Relaxed crystal structures

YAl3N4 (Cm), relaxed in HSE06:
{"group": "Cm", "cell": {"a": 11.804, "b": 3.27, "c": 5.735, "beta": 118.48}, "sites": [["Y", "2a", 0, 0, 0], ["Al", "2a", 0.2352, 0, 0.884], ["Al", "2a", 0.4971, 0, 0.4843], ["Al", "2a", 0.7502, 0, 0.4135], ["N", "2a", 0.0516, 0, 0.6799], ["N", "2a", 0.3022, 0, 0.288], ["N", "2a", 0.5718, 0, 0.2652], ["N", "2a", 0.7874, 0, 0.7836]]}

YGa3N4 (Cm), relaxed in HSE06:
{"group": "Cm", "cell": {"a": 12.156, "b": 3.336, "c": 5.798, "beta": 118.05}, "sites": [["Y", "2a", 0, 0, 0], ["Ga", "2a", 0.2394, 0, 0.8928], ["Ga", "2a", 0.4999, 0, 0.4885], ["Ga", "2a", 0.752, 0, 0.4167], ["N", "2a", 0.057, 0, 0.6916], ["N", "2a", 0.3082, 0, 0.2974], ["N", "2a", 0.573, 0, 0.259], ["N", "2a", 0.7938, 0, 0.7921]]}

YIn3N4 (Cm), relaxed in HSE06:
{"group": "Cm", "cell": {"a": 13.019, "b": 3.612, "c": 6.237, "beta": 118.66}, "sites": [["Y", "2a", 0, 0, 0], ["In", "2a", 0.2438, 0, 0.9033], ["In", "2a", 0.4976, 0, 0.4911], ["In", "2a", 0.7491, 0, 0.4148], ["N", "2a", 0.0543, 0, 0.7089], ["N", "2a", 0.3045, 0, 0.299], ["N", "2a", 0.5603, 0, 0.2313], ["N", "2a", 0.8032, 0, 0.8021]]}
